Relaxed structures: F-43m CuBr(110) on P-4m2 Ga2AsP(100) [zincblende (110)]

1 cell of CuBr(110) on 1 of Ga2AsP(100), with [1-10] along [010]; the film is strained by −1.1% and −1.6% in the plane and +1.5% along its normal. The learned potential PET-MAD placed the film on the substrate, for up to three pairs of terminations. DFT then relaxed up to 6 Å on each side of the interface, with the rest of the substrate held and the rest of the film rigid, and the same atoms of each slab alone.

The interface (6 As, 12 Br, 12 Cu, 12 Ga and 6 P atoms), relaxed in r2SCAN+rVV10:
48
Lattice="3.9122 0 0 0 5.5611 0 0 0 60.48" pbc="T T F"
As 0 0.17 7.181
Ga 1.956 4.547 7.917
Ga 0.007 1.435 9.303
P 1.962 2.784 9.45
As 0.004 0.038 11.343
Ga 1.96 4.15 11.401
Ga 0 1.439 13.328
P 1.956 2.781 13.328
As 0 0 15.284
Ga 1.956 4.122 15.284
Ga 0 1.439 17.24
P 1.956 2.781 17.24
As 0 0 19.196
Ga 1.956 4.122 19.196
Ga 0 1.439 21.152
P 1.956 2.781 21.152
As 0 0 23.109
Ga 1.956 4.122 23.109
Ga 3.909 1.434 25.07
P 1.953 2.776 25.057
Ga 1.951 4.102 27.024
As 3.908 5.54 27.035
Ga 3.905 1.602 28.825
P 1.949 2.863 29.026
Cu 1.941 4.191 30.743
Br 3.9 0.22 31.042
Cu 3.893 1.699 32.967
Br 1.937 3.136 33.007
Br 3.887 0.362 35.01
Cu 1.931 4.485 35.019
Cu 3.881 1.7 37.029
Br 1.923 3.135 37.03
Br 3.879 0.355 39.048
Cu 1.925 4.481 39.048
Cu 3.881 1.7 41.066
Br 1.923 3.135 41.067
Br 3.879 0.355 43.086
Cu 1.925 4.481 43.085
Cu 3.881 1.7 45.103
Br 1.923 3.135 45.104
Br 3.879 0.355 47.123
Cu 1.925 4.481 47.122
Br 1.925 2.944 48.974
Cu 3.884 1.575 49.422
Br 3.878 5.463 51.095
Cu 1.92 3.817 51.211
Cu 3.889 2.162 52.007
Br 1.931 2.741 53.303

The strained slab of F-43m CuBr(110) alone (12 Br and 12 Cu atoms), relaxed in r2SCAN+rVV10:
24
Lattice="3.9122 0 0 0 5.5611 0 0 0 35.84" pbc="T T F"
Br 3.889 5.523 6.685
Cu 1.933 4.917 7.978
Cu 3.884 1 8.793
Br 1.932 2.661 8.899
Cu 1.922 4.344 10.561
Br 3.879 0.146 11.033
Cu 3.873 1.687 12.88
Br 1.916 3.122 12.881
Br 3.872 0.342 14.9
Cu 1.917 4.468 14.899
Cu 3.873 1.687 16.918
Br 1.916 3.122 16.918
Br 3.872 0.342 18.937
Cu 1.917 4.468 18.936
Cu 3.873 1.687 20.955
Br 1.916 3.122 20.955
Br 3.872 0.342 22.974
Cu 1.917 4.468 22.973
Br 1.917 2.93 24.825
Cu 3.876 1.561 25.273
Br 3.87 5.45 26.946
Cu 1.912 3.804 27.062
Cu 3.881 2.149 27.858
Br 1.923 2.728 29.155

The interface (6 As, 12 Br, 12 Cu, 12 Ga and 6 P atoms), relaxed in r2SCAN+rVV10:
48
Lattice="3.9122 0 0 0 5.5611 0 0 0 60.48" pbc="T T F"
P 1.956 2.947 7.194
Ga 3.911 1.808 7.736
Ga 1.962 4.116 9.262
As 0.005 5.553 9.306
Ga 0.002 1.444 11.277
P 1.958 2.796 11.263
As 0 0 13.224
Ga 1.956 4.122 13.224
Ga 0 1.439 15.18
P 1.956 2.781 15.18
As 0 0 17.136
Ga 1.956 4.122 17.136
Ga 0 1.439 19.092
P 1.956 2.781 19.092
As 0 0 21.048
Ga 1.956 4.122 21.048
Ga 0 1.439 23.004
P 1.956 2.781 23.004
As 3.91 0.007 24.972
Ga 1.954 4.128 24.95
P 1.951 2.759 26.899
Ga 3.907 1.415 26.967
Ga 1.95 4.314 28.649
As 3.906 0.089 29.001
Cu 3.897 1.432 30.846
Br 1.945 2.991 30.961
Cu 1.945 4.431 32.901
Br 3.9 0.308 33.027
Cu 3.89 1.685 35.028
Br 1.935 3.114 34.973
Br 3.892 0.307 37.012
Cu 1.937 4.434 37.011
Cu 3.893 1.653 39.029
Br 1.935 3.088 39.03
Br 3.892 0.307 41.049
Cu 1.937 4.434 41.048
Cu 3.893 1.653 43.066
Br 1.935 3.088 43.067
Br 3.892 0.307 45.086
Cu 1.937 4.434 45.085
Cu 3.893 1.653 47.104
Br 1.935 3.088 47.104
Br 3.893 0.116 48.955
Cu 1.94 4.308 49.404
Br 1.934 2.635 51.076
Cu 3.888 0.989 51.192
Cu 1.945 4.895 51.988
Br 3.899 5.474 53.285
